Relaxed point defects in Ti5Ge4 (Pnma)

Each is one defect in a periodic cell, named by the atoms that it adds and removes. Nearby atoms may have rearranged, and its site needn't be the most stable one. Unless it was free, the lattice is the bulk crystal's, which may come from another functional.

One interstitial F atom (FGe32Ti40), relaxed in r2SCAN with the lattice free:
73
Lattice="6.6604 -0.0268 6.7586 0.0208 -0.0024 -13.5378 13.2772 12.7826 6.7508" pbc="T T T"
Ti 2.237 1.617 -11.317
Ti 4.488 3.171 -10.219
Ti 6.751 5.213 -8.987
Ti 3.479 1.245 -8.044
Ge 5.449 3.203 -7.828
Ti 7.813 3.163 -6.786
Ge 1.407 0.527 -6.721
Ge 7.948 5.855 -6.574
Ge 3.628 3.165 -6.038
Ti 5.668 1.578 -5.682
Ti 5.645 4.785 -5.688
Ti 9.894 7.568 -5.621
Ti 8.995 4.751 -4.575
Ti 13.212 11.558 -4.649
Ti 2.253 1.555 -4.528
Ge 11.211 9.563 -4.465
Ge 6.934 3.2 -4.18
Ge 4.616 0.467 -3.683
Ge 11.263 5.855 -3.694
Ti 4.457 3.166 -3.442
Ge 8.7 6.866 -3.191
Ge 15.344 12.235 -3.208
Ge 13.03 9.526 -2.702
Ge 8.749 3.178 -2.42
Ti 6.76 1.163 -2.264
Ti 10.98 7.967 -2.315
Ti 6.744 5.171 -2.218
Ti 3.438 1.181 -1.255
Ti 10.085 5.14 -1.255
Ti 14.322 7.938 -1.195
Ti 14.286 11.137 -1.186
Ge 5.434 3.163 -1.068
Ge 16.342 9.557 -0.841
Ge 12.023 6.867 -0.304
Ge 18.685 12.243 -0.325
Ti 12.163 9.55 -0.082
Ti 7.797 3.157 -0.005
Ge 1.271 0.487 0.19
Ge 7.941 5.857 0.196
Ge 3.627 3.157 0.722
Ge 14.556 9.51 0.937
Ti 5.707 1.581 1.115
Ti 5.616 4.8 1.052
Ti 9.877 7.571 1.144
Ti 16.543 11.548 1.13
Ti 13.212 7.549 2.116
Ti 13.216 11.376 2.146
Ti 9.011 4.77 2.202
Ge 11.191 9.544 2.302
F 6.913 0.569 2.529
Ge 6.94 3.325 2.595
Ge 4.364 0.517 3.102
Ge 11.274 5.847 3.09
Ti 15.485 9.52 3.333
Ge 8.681 6.881 3.568
Ge 15.559 12.156 3.611
Ge 12.999 9.517 4.092
Ge 8.734 3.138 4.355
Ti 10.949 7.96 4.457
Ti 17.735 11.108 4.474
Ti 6.687 1.169 4.603
Ti 10.066 5.137 5.503
Ti 14.316 7.941 5.586
Ti 14.286 11.154 5.561
Ge 16.329 9.547 5.943
Ge 12.009 6.876 6.453
Ge 18.689 12.243 6.497
Ti 12.142 9.567 6.675
Ge 14.515 9.56 7.716
Ti 16.523 11.539 7.922
Ti 13.199 7.558 8.874
Ti 15.48 9.55 10.101
Ti 17.671 11.138 11.178

One interstitial Zn atom (Ge32Ti40Zn), relaxed in r2SCAN with the lattice free:
73
Lattice="-6.6898 -0.022 6.7752 0.0114 -0.0088 13.5614 -13.3516 12.8152 6.7609" pbc="T T T"
Ge -2.113 0.548 3.125
Ge -4.547 3.241 4.42
Ti -6.576 5.226 4.603
Ti -3.275 1.213 5.587
Ge -10.377 9.532 6.075
Ge -7.963 6.945 6.533
Ti -5.513 3.218 6.801
Ge -5.406 0.525 7.026
Ge -12.148 9.533 7.797
Ti -7.692 1.613 7.884
Ti -7.691 4.817 7.898
Ti -10.12 7.586 8.003
Ti -13.442 11.574 8.65
Ti -11.019 4.808 9.045
Ti -4.317 1.636 9.06
Ge -6.346 3.244 9.384
Ge -2.03 0.515 9.916
Ge -8.722 5.889 9.932
Ti -8.836 3.211 10.159
Ti -11.202 9.62 10.206
Ge -11.326 6.922 10.419
Ge -13.71 9.597 10.947
Zn -13.781 12.086 11.024
Ge -4.49 3.303 11.19
Ti -9.014 8.007 11.284
Ti -15.998 11.137 11.341
Ti -6.414 1.532 11.45
Ti -6.564 5.205 11.379
Ti -3.228 1.247 12.341
Ti -9.931 5.225 12.355
Ti -12.361 8.033 12.435
Ge -7.932 3.278 12.57
Ti -12.201 11.187 12.609
Ge -10.289 9.563 12.825
Ge -7.971 6.923 13.312
Ge -14.724 12.304 13.368
Ti -14.545 9.619 13.541
Ti -5.498 3.236 13.583
Ge -5.353 0.555 13.828
Ge -12.097 5.897 13.8
Ge -9.709 3.2 14.322
Ge -12.148 9.562 14.615
Ti -7.663 1.624 14.677
Ti -7.685 4.823 14.71
Ti -10.12 7.576 14.77
Ti -16.889 11.578 14.774
Ti -13.501 11.585 15.703
Ti -10.998 4.817 15.794
Ti -13.481 7.599 15.753
Ti -4.329 1.63 15.855
Ge -15.514 9.587 15.923
Ge -6.349 3.223 16.196
Ge -8.722 5.903 16.722
Ti -8.833 3.202 16.921
Ti -11.215 9.599 16.987
Ge -11.31 6.911 17.193
Ge -17.995 12.344 17.21
Ge -13.703 9.611 17.705
Ti -9.024 8.031 18.073
Ti -15.756 11.194 18.052
Ti -6.587 1.234 18.162
Ti -9.901 5.232 19.152
Ti -12.4 7.982 19.19
Ti -12.361 11.188 19.228
Ge -7.89 3.224 19.319
Ge -14.685 12.338 20.012
Ti -14.523 9.613 20.307
Ge -12.081 5.89 20.595
Ge -9.703 3.2 21.103
Ti -16.824 11.613 21.537
Ti -13.494 7.61 22.535
Ge -15.531 9.586 22.679
Ge -18.112 12.308 23.945

One interstitial Cl atom (ClGe32Ti40), relaxed in r2SCAN with the lattice free:
73
Lattice="-6.6661 -0.0371 6.7465 0.0617 0.089 13.554 -13.2061 12.788 6.8009" pbc="T T T"
Ge -2.045 0.512 3.113
Ge -4.666 2.997 4.287
Ti -6.611 5.161 4.496
Ti -3.182 1.229 5.55
Ge -10.126 9.651 6.042
Ge -7.901 6.894 6.497
Ti -5.51 3.141 6.731
Ge -5.355 0.472 6.963
Ti -7.651 1.56 7.845
Ge -11.946 9.609 7.816
Ti -7.834 4.712 7.879
Ti -9.968 7.617 7.976
Ti -4.329 1.622 8.975
Ti -10.97 4.694 8.991
Ti -13.26 11.616 8.969
Ge -6.36 3.205 9.348
Ge -2.024 0.564 9.863
Ge -8.692 5.883 9.926
Ti -8.869 3.134 10.062
Ti -10.983 9.592 10.24
Ge -11.254 6.867 10.279
Ge -13.468 9.571 10.973
Ge -4.523 3.257 11.117
Ti -6.55 1.192 11.299
Ti -15.485 11.227 11.336
Ti -6.488 5.249 11.375
Ti -8.864 8.009 11.372
Ti -10.006 4.782 12.081
Ti -3.203 1.258 12.279
Ti -12.205 11.225 12.413
Ge -7.85 3.2 12.451
Ti -12.106 7.934 12.483
Ge -10.117 9.803 12.819
Cl -10.057 6.841 13.044
Ge -14.459 12.311 13.333
Ge -7.418 7.071 13.354
Ti -5.48 3.25 13.504
Ti -14.325 9.572 13.543
Ge -5.357 0.525 13.712
Ge -12.388 5.688 13.729
Ge -9.665 3.202 14.258
Ti -7.624 1.619 14.618
Ti -7.606 4.843 14.582
Ge -11.946 9.609 14.595
Ti -16.601 11.574 14.759
Ti -9.78 7.996 15.007
Ti -4.315 1.597 15.712
Ti -11.004 4.829 15.738
Ti -13.318 7.563 15.681
Ti -13.259 11.619 15.741
Ge -15.283 9.581 15.927
Ge -6.331 3.238 16.081
Ge -8.663 5.972 16.611
Ti -8.811 3.243 16.826
Ti -10.946 9.697 16.996
Ge -11.128 6.956 17.143
Ge -17.781 12.291 17.165
Ge -13.459 9.616 17.704
Ti -8.828 8.115 18.046
Ti -15.45 11.248 18.039
Ti -6.557 1.205 18.086
Ti -9.816 5.226 19.035
Ge -7.847 3.226 19.236
Ti -12.006 8.121 19.197
Ti -12.158 11.267 19.198
Ge -14.442 12.367 20.077
Ti -14.287 9.688 20.324
Ge -11.871 5.924 20.525
Ge -9.68 3.17 20.993
Ti -16.613 11.647 21.511
Ti -13.281 7.709 22.509
Ge -15.156 9.837 22.763
Ge -17.762 12.32 23.942

One interstitial B atom (BGe32Ti40), relaxed in r2SCAN with the lattice free:
73
Lattice="-6.6658 -0.0354 6.7403 0.0243 0.0205 13.5048 -13.2556 12.763 6.7478" pbc="T T T"
Ge -1.872 0.591 3.223
Ge -4.492 3.184 4.361
Ti -6.505 5.179 4.551
Ti -3.173 1.228 5.527
Ge -10.3 9.585 5.975
Ge -7.936 6.907 6.487
Ti -5.439 3.214 6.755
Ge -5.31 0.504 6.973
Ti -7.52 1.684 7.82
Ge -12.102 9.557 7.752
Ti -7.597 4.812 7.859
Ti -10.077 7.586 7.933
Ti -13.471 11.549 8.883
Ti -4.265 1.609 9.001
Ti -10.964 4.753 8.99
Ge -6.265 3.249 9.387
Ge -2.006 0.511 9.9
Ge -8.679 5.88 9.866
Ti -8.762 3.22 10.1
Ti -11.143 9.573 10.127
Ge -11.237 6.877 10.345
Ge -13.64 9.564 10.849
Ge -4.45 3.207 11.152
Ti -8.944 7.983 11.231
Ti -15.675 11.165 11.204
Ti -6.462 1.26 11.332
Ti -6.51 5.197 11.32
Ti -9.848 5.156 12.275
Ti -12.333 7.955 12.336
Ti -3.169 1.209 12.434
Ti -12.305 11.145 12.355
Ge -7.818 3.204 12.489
Ge -10.298 9.53 12.7
Ge -7.901 6.882 13.249
Ge -14.586 12.257 13.229
Ti -14.484 9.566 13.447
Ti -5.427 3.171 13.522
Ge -5.425 0.471 13.734
Ge -11.983 5.861 13.726
Ge -9.629 3.185 14.242
Ge -12.13 9.515 14.493
Ti -7.641 1.578 14.613
Ti -7.581 4.768 14.633
B -2.408 0.328 14.696
Ti -10.057 7.589 14.684
Ti -16.717 11.532 14.683
Ti -13.404 11.543 15.643
Ti -4.136 1.536 15.69
Ti -10.914 4.783 15.746
Ti -13.411 7.553 15.662
Ge -15.421 9.539 15.839
Ge -6.254 3.146 16.096
Ge -8.639 5.883 16.623
Ti -8.758 3.182 16.835
Ti -11.135 9.582 16.886
Ge -11.249 6.893 17.106
Ge -17.939 12.234 17.075
Ge -13.613 9.582 17.621
Ti -8.97 8.004 17.986
Ti -15.667 11.141 17.97
Ti -6.529 1.226 18.094
Ti -9.847 5.213 19.027
Ti -12.294 7.986 19.117
Ti -12.301 11.195 19.144
Ge -7.81 3.236 19.214
Ge -14.561 12.22 19.965
Ti -14.468 9.534 20.205
Ge -11.995 5.864 20.484
Ge -9.602 3.256 20.989
Ti -16.888 11.346 21.372
Ti -13.377 7.571 22.41
Ge -15.414 9.539 22.594
Ge -17.957 12.234 23.842

One interstitial Al atom (AlGe32Ti40), relaxed in r2SCAN with the lattice free:
73
Lattice="6.7492 0.0785 6.7445 0.0348 0.0583 -13.5239 -13.3087 12.646 -6.7828" pbc="T T T"
Ge -11.254 12.223 -16.678
Ti -8.97 11.176 -15.827
Ti -5.649 7.962 -14.677
Ge -7.923 12.263 -13.779
Ti -7.866 9.572 -13.557
Ge -5.314 5.888 -13.281
Ge -2.898 3.251 -12.766
Ge -5.483 9.535 -12.523
Ti -0.895 1.698 -12.401
Ti -3.369 7.613 -12.34
Ti -10.135 11.436 -12.332
Ti -6.763 7.558 -11.351
Ti -4.247 4.796 -11.264
Ti -6.746 11.55 -11.32
Ge -8.815 9.489 -11.156
Ge 0.528 3.345 -10.987
Ge -1.923 5.894 -10.375
Ti -2.017 3.138 -10.187
Ti -4.487 9.624 -10.134
Ge -4.571 6.915 -9.919
Ge -11.366 12.169 -9.934
Ge -6.999 9.58 -9.375
Ge 2.491 3.533 -9.174
Ti 0.856 1.713 -9.001
Ti 0.3 5.244 -8.965
Ti -2.295 8.03 -9.01
Ti -9.139 11.051 -8.983
Ti 3.661 1.424 -8.041
Ti -3.118 5.195 -7.979
Ti -5.641 7.994 -7.918
Ti -5.814 11.307 -7.877
Ge -1.021 3.231 -7.827
Ge -3.646 9.672 -7.581
Ge -1.193 6.948 -7.025
Ti 1.387 3.328 -6.785
Ti -7.887 9.454 -6.764
Ge 1.572 0.642 -6.631
Ge -5.347 5.854 -6.576
Ge -8.239 12.002 -6.648
Ge -2.886 3.127 -6.071
Ge -5.441 9.555 -5.789
Ti -0.787 1.545 -5.739
Ti -0.896 4.813 -5.695
Ti -3.397 7.611 -5.61
Ti -10.33 11.277 -5.498
Ti -4.185 4.794 -4.619
Ti -6.761 7.554 -4.599
Ti 2.418 1.699 -4.536
Ti -6.766 11.416 -4.519
Ge -8.835 9.431 -4.361
Ge 0.445 3.251 -4.188
Ge 4.5 0.46 -3.895
Ge -1.925 5.897 -3.67
Ti -2.004 3.193 -3.463
Ti -4.49 9.555 -3.381
Ge -4.564 6.88 -3.178
Ge -7.007 9.493 -2.608
Ge 2.294 3.286 -2.396
Ti -2.26 7.985 -2.283
Ti 0.208 1.294 -2.178
Ti 0.232 5.24 -2.22
Al 5.646 0.542 -1.817
Ti -3.09 5.272 -1.169
Ti 3.183 1.14 -1.137
Ti -5.667 11.12 -1.132
Ge -1.091 3.259 -1.032
Ge -3.663 9.489 -0.763
Ge -1.171 6.92 -0.257
Ti 1.311 3.214 -0.01
Ge 1.243 0.475 0.385
Ti -0.902 4.814 1.106
Ti 2.543 1.681 2.262
Ge 4.838 0.611 3.131

One interstitial N atom (Ge32NTi40), relaxed in r2SCAN with the lattice free:
73
Lattice="-6.6651 0.0739 6.7524 0.0128 0.0678 13.5176 13.26 12.7206 -6.6812" pbc="T T T"
Ti 8.821 9.549 -3.351
Ti 10.948 11.119 -2.204
Ti 7.635 7.932 -1.098
Ti 7.648 11.15 -1.07
Ge 9.654 9.503 -0.742
Ge 5.34 6.878 -0.196
Ge 12.062 12.268 -0.233
Ti 5.483 9.572 0
Ge 7.847 9.563 1.052
Ti 9.936 11.488 1.055
Ti 3.199 7.63 1.227
Ti 6.539 7.577 2.227
Ti 2.314 4.783 2.278
Ti 6.616 11.703 2.328
Ge 4.534 9.62 2.384
Ge 0.265 3.257 2.655
Ge -2.153 0.559 3.129
Ge 4.578 5.886 3.184
Ti 8.843 9.431 3.42
Ge 9.163 11.913 3.411
Ge 2.036 6.916 3.647
Ge 6.347 9.613 4.156
Ge 2.083 3.219 4.454
Ti 4.327 8.022 4.516
Ti 0.066 5.234 4.624
Ti -0.04 1.371 4.653
Ti 11.148 11.137 4.651
Ti 7.676 11.373 5.422
Ti -3.258 1.244 5.566
Ti 3.396 5.208 5.595
Ti 7.643 8.013 5.655
Ge -1.315 3.312 5.819
Ge 9.65 9.601 6.014
Ge 5.354 6.933 6.541
Ge 12.08 12.293 6.642
Ti 5.487 9.644 6.733
Ti 1.114 3.248 6.827
Ge -5.391 0.572 7.01
Ge 1.249 5.925 7.053
Ge -3.087 3.173 7.607
Ge 7.861 9.665 7.758
Ti -0.995 1.636 7.898
Ti -1.059 4.842 7.944
Ti 3.214 7.637 8.004
Ti 9.874 11.616 7.992
Ti 6.576 7.628 8.95
Ti 6.557 11.636 8.982
Ti 2.307 4.825 9.05
Ge 4.576 9.617 9.148
Ti -4.541 1.529 9.183
Ge 0.269 3.248 9.424
Ge -1.999 0.586 9.944
Ge 4.594 5.923 9.935
Ti -2.217 3.239 10.156
N -5.68 0.139 10.445
Ge 2.029 6.903 10.433
Ge 8.679 12.314 10.442
Ge 6.384 9.597 10.921
Ge 2.085 3.238 11.192
Ti 4.321 8.039 11.304
Ti 0.115 1.252 11.391
Ti 0.072 5.258 11.375
Ti -3.144 1.315 12.411
Ti 3.394 5.235 12.364
Ge -1.221 3.287 12.528
Ti 1.14 3.272 13.589
Ge -5.364 0.611 13.752
Ge 1.268 5.978 13.8
Ge -3.046 3.319 14.304
Ti -1.027 1.722 14.655
Ti -1.018 4.9 14.671
Ti -4.381 1.727 15.776
Ti -2.205 3.307 16.909

One interstitial C atom (CGe32Ti40), relaxed in r2SCAN with the lattice free:
73
Lattice="6.6324 0.0106 6.7808 0.0257 -0.0278 -13.5872 13.2715 12.8046 6.7944" pbc="T T T"
Ti 2.36 1.573 -11.346
Ti 4.492 3.166 -10.233
Ti 6.748 5.188 -8.98
Ti 3.461 1.096 -8.217
Ge 5.437 3.204 -7.836
Ti 7.793 3.171 -6.765
Ge 7.939 5.881 -6.552
Ge 1.226 0.49 -6.541
C 3.123 1.362 -6.257
Ge 3.627 3.351 -5.953
Ti 5.456 1.545 -5.722
Ti 5.683 4.78 -5.656
Ti 9.893 7.573 -5.589
Ti 13.165 11.571 -4.646
Ti 8.957 4.767 -4.539
Ge 11.159 9.62 -4.456
Ti 2.373 1.631 -4.402
Ge 6.939 3.126 -4.188
Ge 11.244 5.879 -3.667
Ge 4.669 0.526 -3.554
Ti 4.481 3.214 -3.385
Ge 8.688 6.89 -3.16
Ge 15.303 12.251 -3.199
Ge 12.974 9.598 -2.654
Ge 8.757 3.195 -2.401
Ti 10.966 7.998 -2.29
Ti 6.791 1.216 -2.168
Ti 6.753 5.176 -2.204
Ti 3.405 1.202 -1.178
Ti 10.055 5.195 -1.236
Ti 14.286 8.012 -1.134
Ti 14.306 11.194 -1.138
Ge 5.442 3.215 -1.014
Ge 16.315 9.603 -0.769
Ge 12.007 6.903 -0.264
Ge 18.733 12.234 -0.336
Ti 7.847 3.144 0.015
Ti 12.143 9.593 -0.03
Ge 1.224 0.51 0.244
Ge 7.915 5.879 0.251
Ge 3.626 3.213 0.752
Ge 14.53 9.597 1.009
Ti 5.65 1.613 1.089
Ti 5.65 4.791 1.143
Ti 16.561 11.77 1.146
Ti 9.863 7.578 1.215
Ti 13.187 7.61 2.166
Ti 13.182 11.562 2.156
Ti 8.911 4.827 2.323
Ge 11.167 9.585 2.353
Ge 6.942 3.192 2.64
Ge 4.639 0.479 3.062
Ge 11.252 5.903 3.137
Ti 15.447 9.595 3.406
Ge 15.305 12.27 3.626
Ge 8.661 6.936 3.661
Ge 12.967 9.593 4.138
Ge 8.741 3.241 4.465
Ti 10.948 8.01 4.52
Ti 17.57 11.18 4.514
Ti 6.702 1.214 4.612
Ti 10.06 5.232 5.585
Ti 14.275 7.995 5.641
Ti 14.305 11.172 5.651
Ge 16.299 9.572 6.026
Ge 12.005 6.909 6.533
Ge 18.615 12.277 6.53
Ti 12.127 9.593 6.758
Ge 14.492 9.592 7.802
Ti 16.476 11.591 7.969
Ti 13.165 7.623 8.971
Ti 15.428 9.609 10.197
Ti 17.565 11.195 11.268

One interstitial S atom (Ge32STi40), relaxed in r2SCAN with the lattice free:
73
Lattice="-6.6456 0.0052 6.7284 0.0822 -0.1353 13.5386 13.1925 12.8277 -6.8165" pbc="T T T"
Ti 8.804 9.578 -3.338
Ti 10.924 11.154 -2.282
Ti 7.766 11.158 -1.19
Ti 7.601 8 -1.15
Ge 9.687 9.533 -0.74
Ge 5.319 6.876 -0.274
Ge 11.918 12.268 -0.276
Ti 5.468 9.536 -0.017
Ge 7.874 9.561 1.023
Ti 3.154 7.631 1.145
Ti 9.842 11.572 1.19
Ti 2.238 4.851 2.14
Ti 6.577 7.536 2.17
Ti 6.553 11.539 2.229
Ge 4.621 9.4 2.426
Ge 0.226 3.174 2.49
Ge 4.579 5.857 3.111
Ge -2.021 0.474 3.169
Ti 8.834 9.584 3.448
Ge 2.014 6.921 3.57
Ge 8.654 12.314 3.582
Ge 6.355 9.561 4.184
Ge 1.958 3.391 4.256
Ti 0.086 1.221 4.519
Ti 0.015 5.243 4.509
Ti 4.342 7.915 4.546
Ti 10.954 11.228 4.639
Ti -3.251 1.215 5.509
Ti 3.432 5.169 5.536
Ti 7.641 7.932 5.633
Ge -1.275 3.212 5.662
Ti 7.691 11.164 5.665
Ge 9.696 9.46 6.018
Ge 5.381 6.84 6.541
Ge 12.404 11.968 6.645
Ti 1.123 3.226 6.702
Ti 5.508 9.576 6.752
Ge -5.328 0.515 6.972
Ge 1.269 5.899 6.96
Ge -3.087 3.24 7.43
Ti -1.005 4.775 7.838
Ge 7.88 9.519 7.802
Ti -1.14 1.621 7.861
Ti 3.241 7.588 7.965
Ti 10.051 11.114 8.182
Ti 6.523 11.572 8.872
Ti -4.317 1.617 8.975
Ti 2.286 4.754 8.983
Ti 6.575 7.512 8.951
Ge 4.555 9.595 9.15
Ge 0.316 3.115 9.317
Ge -2.035 0.457 9.921
Ge 4.604 5.799 9.867
Ti -2.211 3.205 10.023
Ge 8.734 12.192 10.299
Ge 2.069 6.859 10.366
Ge 6.366 9.53 10.909
Ge 2.127 3.06 11.078
Ti 0.18 1.077 11.33
Ti 0.105 5.122 11.277
Ti 4.38 7.909 11.255
Ti -3.386 1.559 12.04
Ti 3.439 5.055 12.267
Ge -1.207 3.123 12.423
Ti 1.168 3.059 13.474
S -3.079 0.058 13.634
Ge -5.663 0.6 13.628
Ge 1.298 5.8 13.686
Ge -3.034 3.253 14.206
Ti -1.109 1.43 14.519
Ti -0.952 4.71 14.608
Ti -4.242 1.429 15.589
Ti -2.159 3.064 16.772
